Relaxed surfaces of Ni3SbSn4In (P3m1)

Miller indices refer to the conventional cell with roughly a = 4.4 Å, c = 10.8 Å. A slab's termination, or an adsorbate's site, needn't be the most stable one. Unless it was free, the lattice is the bulk crystal's, which may come from another functional.

A (0001) slab (1 In, 3 Ni, 1 Sb and 4 Sn atoms), relaxed in r2SCAN with the first 5 atoms held:
9
Lattice="4.4 0 0 -2.2 3.8105 0 0 0 23.2348" pbc="T T F"
Sn 0 0 5.85
Ni 0 2.54 6.875
Sn 2.2 1.27 7.598
Sn 0 2.54 9.475
Ni 2.2 1.27 10.325
Sn 0 0 11.27
In 2.2 1.27 13.079
Ni 0 0 13.891
Sb 0 2.54 14.774

A (0001) slab with H added as an adsorbate (1 H, 3 In, 9 Ni, 3 Sb and 12 Sn atoms), relaxed in r2SCAN with the first 15 atoms held:
28
Lattice="0 7.621 0 -6.6 3.8105 0 0 0 23.2348" pbc="T T F"
Sb -4.4 2.54 5.938
Sb 0 2.54 5.938
Sb -2.2 6.351 5.938
Ni 0 0 6.821
Ni -2.2 3.811 6.821
Ni -4.4 7.621 6.821
In -2.2 1.27 7.641
In -4.4 5.081 7.641
In 0 5.081 7.641
Sn 0 0 9.436
Sn -2.2 3.811 9.436
Sn -4.4 7.621 9.436
Ni -2.2 1.27 10.409
Ni -4.4 5.081 10.409
Ni 0 5.081 10.409
Sn -4.401 2.541 11.274
Sn -6.598 6.349 11.254
Sn -2.198 6.35 11.254
Sn -2.229 1.287 13.125
Sn -4.391 5.071 13.128
Sn -6.587 8.889 13.128
Ni -6.587 6.335 13.829
Ni -2.18 6.347 13.829
Ni -4.42 2.552 13.917
Sn -2.157 3.823 14.938
Sn -4.389 7.578 14.938
Sn -0.058 0.033 14.965
H -4.74 2.737 15.38

A (0001) slab with H added as an adsorbate (1 H, 3 In, 9 Ni, 3 Sb and 12 Sn atoms), relaxed in r2SCAN with the first 15 atoms held:
28
Lattice="0 7.621 0 -6.6 3.8105 0 0 0 23.2348" pbc="T T F"
Sn 0 0 5.85
Sn -2.2 3.811 5.85
Sn -4.4 7.621 5.85
Ni -4.4 2.54 6.875
Ni 0 2.54 6.875
Ni -2.2 6.351 6.875
Sn -2.2 1.27 7.598
Sn -4.4 5.081 7.598
Sn 0 5.081 7.598
Sn -4.4 2.54 9.475
Sn 0 2.54 9.475
Sn -2.2 6.351 9.475
Ni -2.2 1.27 10.325
Ni -4.4 5.081 10.325
Ni 0 5.081 10.325
Sn 0 0 11.307
Sn -2.2 3.81 11.294
Sn -4.4 7.621 11.294
In -2.187 1.262 13.091
In -4.413 5.073 13.091
In 0 5.096 13.092
Ni -2.201 3.81 13.882
Ni -4.4 7.621 13.882
Ni 0 0.001 13.976
Sb -4.362 2.518 14.823
Sb 0 2.584 14.823
Sb -2.238 6.329 14.823
H 0 0.011 15.45

A (0001) slab with CO added as an adsorbate (1 C, 3 In, 9 Ni, 1 O, 3 Sb and 12 Sn atoms), relaxed in r2SCAN with the first 15 atoms held:
29
Lattice="0 7.621 0 -6.6 3.8105 0 0 0 23.2348" pbc="T T F"
Sb -4.4 2.54 5.938
Sb 0 2.54 5.938
Sb -2.2 6.351 5.938
Ni 0 0 6.821
Ni -2.2 3.811 6.821
Ni -4.4 7.621 6.821
In -2.2 1.27 7.641
In -4.4 5.081 7.641
In 0 5.081 7.641
Sn 0 0 9.436
Sn -2.2 3.811 9.436
Sn -4.4 7.621 9.436
Ni -2.2 1.27 10.409
Ni -4.4 5.081 10.409
Ni 0 5.081 10.409
Sn 0 2.54 11.244
Sn -2.2 6.351 11.244
Sn -4.4 2.54 11.304
Sn -2.257 1.303 13.116
Sn -4.4 5.015 13.116
Sn -6.543 8.924 13.116
Ni 0 2.54 13.808
Ni -2.2 6.351 13.808
Ni -4.4 2.54 14.144
Sn -0.187 0.108 14.946
Sn -2.014 3.918 14.946
Sn -4.4 7.406 14.946
C -4.4 2.541 15.91
O -4.4 2.541 17.066

A (0001) slab with CO added as an adsorbate (1 C, 3 In, 9 Ni, 1 O, 3 Sb and 12 Sn atoms), relaxed in r2SCAN with the first 15 atoms held:
29
Lattice="0 7.621 0 -6.6 3.8105 0 0 0 23.2348" pbc="T T F"
Sn 0 0 5.85
Sn -2.2 3.811 5.85
Sn -4.4 7.621 5.85
Ni -4.4 2.54 6.875
Ni 0 2.54 6.875
Ni -2.2 6.351 6.875
Sn -2.2 1.27 7.598
Sn -4.4 5.081 7.598
Sn 0 5.081 7.598
Sn -4.4 2.54 9.475
Sn 0 2.54 9.475
Sn -2.2 6.351 9.475
Ni -2.2 1.27 10.325
Ni -4.4 5.081 10.325
Ni 0 5.081 10.325
Sn 0 0 11.324
Sn -2.2 3.811 11.276
Sn -4.4 7.621 11.276
In -2.139 1.235 13.074
In -4.462 5.045 13.074
In 0 5.152 13.074
Ni -2.2 3.81 13.85
Ni -4.4 7.621 13.85
Ni -0.001 0 14.213
Sb -4.243 2.449 14.817
Sb 0 2.723 14.817
Sb -2.358 6.26 14.816
C -0.002 0.001 15.982
O -0.003 0.001 17.132
